Relaxed structures from a DFT study of HNMe2 adsorbed on α-quartz SiO2(0001) with 9.7 geminal silanols per nm²

They can include metastable forms and reference structures, such as a clean host or a free molecule. Learned potentials proposed many of the starting structures, and made any amorphous part.

A slab (C2H35NO84Si35), relaxed in r2SCAN+rVV10 with the first 56 atoms held:
157
Lattice="12.8783 0 0 -6.4392 11.153 0 0 0 30" pbc="T T F"
O 4.898 0.035 5
H 0.004 0.703 5.009
O 0.299 1.628 5
H 8.283 2.296 5.009
O 8.578 3.221 5
H 3.683 3.89 5.009
O 3.978 4.815 5
H -0.916 5.483 5.009
O -0.621 6.408 5
H 7.363 7.076 5.009
O 7.658 8.001 5
H 2.764 8.669 5.009
O 3.058 9.595 5
H -1.836 10.263 5.009
H 6.634 0.006 5.192
H 2.035 1.599 5.192
H 10.314 3.192 5.192
H 5.714 4.786 5.192
H 1.115 6.379 5.192
H -3.485 7.972 5.192
H 4.794 9.565 5.192
O 7.541 0.274 5.441
O 2.942 1.867 5.441
O -1.658 3.46 5.441
O 6.621 5.053 5.441
O 2.022 6.647 5.441
O -2.578 8.24 5.441
O 5.701 9.833 5.441
Si 4.106 0.968 6.098
Si -0.493 2.562 6.098
Si 7.786 4.155 6.098
Si 3.187 5.748 6.098
Si -1.413 7.341 6.098
Si 6.866 8.935 6.098
Si 2.267 10.528 6.098
O 9.677 0.513 6.697
O 5.077 2.107 6.697
O 0.478 3.7 6.697
O 8.757 5.293 6.697
O 4.157 6.887 6.697
O -0.442 8.48 6.697
O -5.042 10.073 6.697
O -0.869 1.538 7.291
O 7.41 3.131 7.291
O 2.81 4.724 7.291
O -1.789 6.317 7.291
O 6.49 7.911 7.291
O 1.891 9.504 7.291
O -2.709 11.097 7.291
Si 10.744 0.739 7.89
Si 6.144 2.333 7.89
Si 1.545 3.926 7.89
Si -3.054 5.519 7.89
Si 5.224 7.113 7.89
Si 0.625 8.706 7.89
Si -3.974 10.299 7.89
O 6.608 0.912 8.484
O 2.026 2.512 8.495
O 10.331 4.097 8.452
O 5.682 5.692 8.496
O 1.103 7.298 8.511
O -3.509 8.874 8.48
O 4.775 10.472 8.485
O 10.049 1.568 9.084
O 5.465 3.165 9.098
O 0.863 4.766 9.089
O 9.149 6.345 9.099
O 4.541 7.946 9.094
O -0.065 9.551 9.091
O -4.635 11.141 9.102
Si 1.762 1.482 9.712
Si 10.012 3.072 9.656
Si 5.408 4.656 9.708
Si 0.828 6.252 9.714
Si -3.776 7.843 9.694
Si 4.5 9.439 9.695
Si -0.097 11.043 9.707
O 8.543 3.328 10.261
O 4.914 0.127 10.428
O 0.299 1.689 10.372
O 3.952 4.841 10.384
O -0.63 6.459 10.38
O 7.642 8.036 10.358
O 3.049 9.639 10.376
O 7.502 0.13 10.807
O 2.895 1.727 10.843
O -1.759 3.28 10.811
O 6.539 4.898 10.84
O -2.634 8.091 10.812
O 5.644 9.675 10.81
O 1.961 6.462 10.851
Si 7.873 4.216 11.432
Si 4.197 1.068 11.538
Si -0.446 2.622 11.463
Si 3.246 5.749 11.521
Si -1.34 7.405 11.483
Si 6.936 8.977 11.467
Si 2.35 10.594 11.478
O 8.935 5.322 11.937
O 9.869 0.526 11.978
O 0.575 3.766 11.953
O -0.264 8.494 11.988
O -4.858 10.065 11.959
O 5.241 2.154 12.099
O 4.323 6.824 12.051
O 7.522 3.306 12.707
O 3.7 0.216 12.826
O -0.862 1.791 12.788
O 2.769 4.893 12.811
O -1.808 6.588 12.798
O 6.481 8.156 12.779
O 1.889 9.781 12.797
Si 10.77 0.882 13.276
Si 6.238 2.535 13.339
Si 1.442 4.096 13.278
Si -3.068 5.678 13.253
Si 5.262 7.228 13.31
Si 0.643 8.869 13.279
Si -3.981 10.434 13.268
O 6.935 1.24 14.042
O -2.333 4.431 13.98
O 1.382 7.637 14.018
O -3.238 9.197 14.003
O 5.077 10.783 13.986
H 6.52 0.363 14.149
H 1.589 1.89 14.059
O 1.919 2.809 14.12
O 6.029 6.029 14.06
H 10.143 3.556 14.152
O 0.563 5.105 14.226
H 5.727 5.08 14.197
H 7.914 6.376 14.24
H 0.969 6.756 14.159
H -3.64 8.318 14.16
H -1.254 9.57 14.236
H 4.674 9.906 14.158
H -5.904 11.067 14.238
O 1.484 0.146 14.261
H 8.887 1.573 14.267
O 9.844 1.764 14.293
H -0.39 4.905 14.26
O 8.873 6.572 14.25
H 3.38 7.977 14.271
O 4.336 8.158 14.298
O -0.301 9.768 14.274
O 5.52 3.518 14.377
H 4.802 3.134 15.199
H 4.195 0.714 15.518
H 3.061 2.756 15.68
N 3.972 2.698 16.139
C 4.283 1.297 16.435
H 5.309 1.226 16.797
H 3.758 4.585 17.016
H 3.607 0.879 17.186
C 4.024 3.571 17.311
H 5.042 3.581 17.703
H 3.345 3.236 18.1

A slab (C2H35NO84Si35), relaxed in r2SCAN+rVV10 with the first 56 atoms held:
157
Lattice="12.8783 0 0 -6.4392 11.153 0 0 0 30" pbc="T T F"
O 4.898 0.035 5
H 0.004 0.703 5.009
O 0.299 1.628 5
H 8.283 2.296 5.009
O 8.578 3.221 5
H 3.683 3.89 5.009
O 3.978 4.815 5
H -0.916 5.483 5.009
O -0.621 6.408 5
H 7.363 7.076 5.009
O 7.658 8.001 5
H 2.764 8.669 5.009
O 3.058 9.595 5
H -1.836 10.263 5.009
H 6.634 0.006 5.192
H 2.035 1.599 5.192
H 10.314 3.192 5.192
H 5.714 4.786 5.192
H 1.115 6.379 5.192
H -3.485 7.972 5.192
H 4.794 9.565 5.192
O 7.541 0.274 5.441
O 2.942 1.867 5.441
O -1.658 3.46 5.441
O 6.621 5.053 5.441
O 2.022 6.647 5.441
O -2.578 8.24 5.441
O 5.701 9.833 5.441
Si 4.106 0.968 6.098
Si -0.493 2.562 6.098
Si 7.786 4.155 6.098
Si 3.187 5.748 6.098
Si -1.413 7.341 6.098
Si 6.866 8.935 6.098
Si 2.267 10.528 6.098
O 9.677 0.513 6.697
O 5.077 2.107 6.697
O 0.478 3.7 6.697
O 8.757 5.293 6.697
O 4.157 6.887 6.697
O -0.442 8.48 6.697
O -5.042 10.073 6.697
O -0.869 1.538 7.291
O 7.41 3.131 7.291
O 2.81 4.724 7.291
O -1.789 6.317 7.291
O 6.49 7.911 7.291
O 1.891 9.504 7.291
O -2.709 11.097 7.291
Si 10.744 0.739 7.89
Si 6.144 2.333 7.89
Si 1.545 3.926 7.89
Si -3.054 5.519 7.89
Si 5.224 7.113 7.89
Si 0.625 8.706 7.89
Si -3.974 10.299 7.89
O 10.338 4.097 8.445
O 6.606 0.912 8.484
O 2.026 2.513 8.497
O 5.679 5.692 8.498
O 1.104 7.299 8.514
O -3.509 8.873 8.479
O 4.774 10.473 8.486
O 10.047 1.568 9.082
O 5.465 3.165 9.098
O 0.863 4.767 9.089
O 9.15 6.344 9.1
O 4.541 7.946 9.094
O -0.066 9.552 9.09
O -4.634 11.142 9.103
Si 10.009 3.073 9.648
Si 1.764 1.482 9.714
Si 5.407 4.656 9.71
Si 0.83 6.252 9.716
Si -3.776 7.842 9.693
Si 4.5 9.438 9.696
Si -0.097 11.043 9.707
O 8.539 3.34 10.241
O 4.916 0.126 10.432
O 0.3 1.689 10.374
O 3.951 4.838 10.389
O -0.628 6.459 10.384
O 7.642 8.036 10.356
O 3.05 9.637 10.379
O 7.504 0.13 10.805
O 2.897 1.727 10.846
O -1.766 3.276 10.808
O 6.537 4.901 10.841
O -2.633 8.092 10.81
O 5.645 9.674 10.812
O 1.963 6.459 10.855
Si 7.876 4.219 11.423
Si 4.204 1.073 11.542
Si -0.452 2.621 11.46
Si 3.246 5.746 11.528
Si -1.34 7.407 11.483
Si 6.936 8.974 11.468
Si 2.35 10.595 11.478
O 0.563 3.772 11.947
O 8.939 5.328 11.925
O 9.872 0.524 11.977
O -0.264 8.497 11.988
O -4.858 10.064 11.957
O 5.248 2.156 12.101
O 4.322 6.817 12.064
O 7.543 3.297 12.691
O 3.698 0.223 12.831
O -0.865 1.795 12.789
O 2.759 4.887 12.816
O -1.811 6.595 12.8
O 6.484 8.152 12.778
O 1.887 9.787 12.8
Si -3.074 5.683 13.248
Si 10.768 0.883 13.278
Si 6.242 2.564 13.343
Si 1.421 4.107 13.273
Si 5.272 7.217 13.319
Si 0.639 8.877 13.28
Si -3.984 10.438 13.265
H 1.557 1.89 14.04
O -2.34 4.436 13.977
O 1.376 7.646 14.025
O -3.247 9.204 14.011
O 5.08 10.786 13.988
H 6.522 0.385 14.142
O 6.935 1.263 14.054
O 1.87 2.814 14.131
H 10.135 3.562 14.146
O 6.034 6.021 14.07
H 5.75 5.045 14.19
O 0.545 5.118 14.221
H 7.903 6.375 14.234
O 8.863 6.575 14.242
H 0.959 6.767 14.16
H -3.648 8.321 14.155
H -1.262 9.576 14.224
H 4.683 9.905 14.156
H -5.91 11.07 14.232
O 1.478 0.156 14.254
H 8.88 1.578 14.26
O 9.839 1.762 14.294
H -0.408 4.917 14.256
H 3.392 7.979 14.272
O 4.349 8.156 14.304
O -0.31 9.775 14.271
O 5.527 3.553 14.361
H 4.676 3.134 15.269
H 4.195 0.759 15.484
H 3.01 2.78 15.564
N 3.904 2.747 16.067
C 4.231 1.351 16.397
H 5.24 1.308 16.805
H 3.635 4.653 16.884
H 3.521 0.943 17.116
C 3.889 3.651 17.223
H 4.881 3.67 17.671
H 3.16 3.322 17.966

A slab (C2H35NO84Si35), relaxed in r2SCAN+rVV10 with the first 56 atoms held:
157
Lattice="12.8783 0 0 -6.4392 11.153 0 0 0 30" pbc="T T F"
O 4.898 0.035 5
H 0.004 0.703 5.009
O 0.299 1.628 5
H 8.283 2.296 5.009
O 8.578 3.221 5
H 3.683 3.89 5.009
O 3.978 4.815 5
H -0.916 5.483 5.009
O -0.621 6.408 5
H 7.363 7.076 5.009
O 7.658 8.001 5
H 2.764 8.669 5.009
O 3.058 9.595 5
H -1.836 10.263 5.009
H 6.634 0.006 5.192
H 2.035 1.599 5.192
H 10.314 3.192 5.192
H 5.714 4.786 5.192
H 1.115 6.379 5.192
H -3.485 7.972 5.192
H 4.794 9.565 5.192
O 7.541 0.274 5.441
O 2.942 1.867 5.441
O -1.658 3.46 5.441
O 6.621 5.053 5.441
O 2.022 6.647 5.441
O -2.578 8.24 5.441
O 5.701 9.833 5.441
Si 4.106 0.968 6.098
Si -0.493 2.562 6.098
Si 7.786 4.155 6.098
Si 3.187 5.748 6.098
Si -1.413 7.341 6.098
Si 6.866 8.935 6.098
Si 2.267 10.528 6.098
O 9.677 0.513 6.697
O 5.077 2.107 6.697
O 0.478 3.7 6.697
O 8.757 5.293 6.697
O 4.157 6.887 6.697
O -0.442 8.48 6.697
O -5.042 10.073 6.697
O -0.869 1.538 7.291
O 7.41 3.131 7.291
O 2.81 4.724 7.291
O -1.789 6.317 7.291
O 6.49 7.911 7.291
O 1.891 9.504 7.291
O -2.709 11.097 7.291
Si 10.744 0.739 7.89
Si 6.144 2.333 7.89
Si 1.545 3.926 7.89
Si -3.054 5.519 7.89
Si 5.224 7.113 7.89
Si 0.625 8.706 7.89
Si -3.974 10.299 7.89
O 6.609 0.913 8.488
O 2.024 2.511 8.492
O 10.323 4.097 8.459
O 5.691 5.694 8.494
O 1.1 7.294 8.502
O -3.508 8.876 8.484
O 4.774 10.471 8.483
O 10.054 1.568 9.088
O 5.465 3.167 9.096
O 0.864 4.764 9.091
O 9.148 6.345 9.098
O 4.542 7.946 9.094
O -0.062 9.55 9.092
O -4.642 11.14 9.099
Si 1.758 1.481 9.709
Si 10.015 3.07 9.665
Si 5.412 4.659 9.704
Si 0.827 6.253 9.709
Si -3.778 7.842 9.696
Si 4.502 9.439 9.695
Si -0.098 11.042 9.708
O 8.547 3.312 10.281
O 4.911 0.122 10.425
O 0.299 1.694 10.375
O 3.955 4.855 10.372
O -0.632 6.458 10.373
O 7.641 8.036 10.36
O 3.052 9.641 10.377
O 7.498 0.126 10.813
O 2.893 1.724 10.836
O -1.752 3.285 10.815
O 6.542 4.892 10.84
O 1.962 6.476 10.84
O -2.637 8.084 10.817
O 5.647 9.679 10.81
Si 7.868 4.205 11.443
Si 4.188 1.06 11.534
Si -0.436 2.631 11.47
Si 3.251 5.769 11.507
Si -1.341 7.397 11.482
Si 6.94 8.983 11.468
Si 2.349 10.59 11.481
O 9.862 0.526 11.986
O 0.585 3.772 11.961
O 8.932 5.306 11.954
O 4.328 6.85 12.028
O -0.265 8.487 11.988
O -4.852 10.067 11.959
O 5.235 2.151 12.085
O 7.496 3.303 12.722
O 3.705 0.208 12.824
O -0.861 1.795 12.791
O 2.787 4.919 12.8
O -1.8 6.572 12.795
O 6.484 8.167 12.784
O 1.888 9.771 12.798
Si 10.773 0.883 13.277
Si 6.213 2.519 13.335
Si 1.493 4.074 13.273
Si -3.058 5.665 13.261
Si 5.256 7.243 13.297
Si 0.642 8.857 13.278
Si -3.971 10.424 13.272
O 2.056 2.775 14.03
O -2.325 4.42 13.991
O 6.021 6.035 14.042
O 1.381 7.623 14.014
O -3.214 9.182 13.987
O 5.076 10.782 13.986
H 6.496 0.346 14.141
O 6.889 1.239 14.078
H 1.639 1.897 14.081
H 10.152 3.546 14.16
H 5.692 5.105 14.187
H 7.927 6.377 14.237
H 0.981 6.737 14.16
H -3.621 8.309 14.159
H -1.254 9.565 14.233
H 4.669 9.907 14.157
H -5.899 11.043 14.241
O 1.491 0.109 14.283
H 8.892 1.572 14.276
O 9.847 1.764 14.299
H -0.344 4.854 14.277
O 0.609 5.048 14.26
O 8.886 6.562 14.26
H 3.373 7.972 14.268
O 4.328 8.16 14.292
O -0.299 9.759 14.273
O 5.473 3.51 14.364
H 5.067 3.156 15.287
H 3.311 1.254 15.751
H 4.924 0.686 16.221
H 2.67 3.583 16.284
C 4.087 1.321 16.512
N 4.537 2.713 16.598
C 3.47 3.626 17.022
H 3.858 4.644 17.062
H 5.31 2.775 17.252
H 3.676 0.959 17.461
H 3.062 3.357 18.003
